Relaxed structures: P4/mmm FeNi(101) on Fm-3m Au(111)

2 cells of FeNi(101) on 3 of Au(111), with [1-1-1] along [1-21]; the film is strained by +0.8% and +0.7% in the plane and −0.8% along its normal. The learned potential PET-MAD placed the film on the substrate, for up to three pairs of terminations. DFT then relaxed up to 6 Å on each side of the interface, with the rest of the substrate held and the rest of the film rigid, and the same atoms of each slab alone.

The interface (15 Au, 12 Fe and 12 Ni atoms), relaxed in r2SCAN+rVV10:
39
Lattice="0 5.0357 0 -4.361 -2.5178 0 0 0 35.84" pbc="T T F"
Au -4.359 -0.842 6.901
Au -2.906 1.676 6.901
Au -1.452 4.194 6.901
Au -2.907 -0.004 9.329
Au -1.454 2.514 9.329
Au 0 5.032 9.329
Au -2.907 -1.679 11.7
Au -1.454 0.839 11.7
Au 0 3.357 11.7
Au -4.358 -0.832 14.056
Au -2.889 1.665 14.056
Au -1.453 4.186 14.05
Au -4.345 2.512 16.388
Au -2.883 -0.019 16.459
Au -1.439 2.518 16.474
Fe -4.315 -0.05 18.719
Fe -2.128 1.205 18.719
Ni -2.139 3.74 18.736
Ni -4.311 2.47 18.885
Ni -2.888 0.002 20.753
Ni -0.713 1.272 20.789
Fe -2.875 2.523 20.798
Fe -0.713 3.772 20.797
Fe -3.617 -1.262 22.811
Fe -1.437 -0.004 22.811
Ni -3.614 1.251 22.811
Ni -1.436 2.515 22.822
Fe -4.346 -0.006 24.845
Fe -2.166 1.253 24.845
Ni -4.346 2.512 24.845
Ni -2.166 3.771 24.845
Ni -2.892 -0.007 26.868
Ni -0.711 1.252 26.868
Fe -2.892 2.511 26.868
Fe -0.711 3.77 26.868
Fe -3.618 -1.268 28.891
Fe -1.437 -0.009 28.891
Ni -3.618 1.25 28.891
Ni -1.437 2.509 28.891

The strained slab of P4/mmm FeNi(101) alone (12 Fe and 12 Ni atoms), relaxed in r2SCAN+rVV10:
24
Lattice="0 5.0357 0 -4.361 -2.5178 0 0 0 24" pbc="T T F"
Fe -4.265 -0.118 6.916
Fe -2.084 1.141 6.916
Ni -4.273 2.418 6.964
Ni -2.093 3.677 6.964
Ni -2.867 -0.026 8.933
Ni -0.687 1.233 8.933
Fe -2.862 2.485 8.957
Fe -0.682 3.744 8.957
Fe -3.589 -1.317 10.972
Fe -1.408 -0.058 10.972
Ni -3.586 1.2 10.982
Ni -1.406 2.459 10.982
Fe -4.318 -0.059 13.011
Fe -2.138 1.2 13.011
Ni -4.318 2.459 13.011
Ni -2.138 3.718 13.011
Ni -2.864 -0.06 15.034
Ni -0.683 1.199 15.034
Fe -2.864 2.458 15.034
Fe -0.683 3.717 15.034
Fe -3.59 -1.321 17.057
Fe -1.409 -0.062 17.057
Ni -3.59 1.197 17.057
Ni -1.409 2.456 17.057
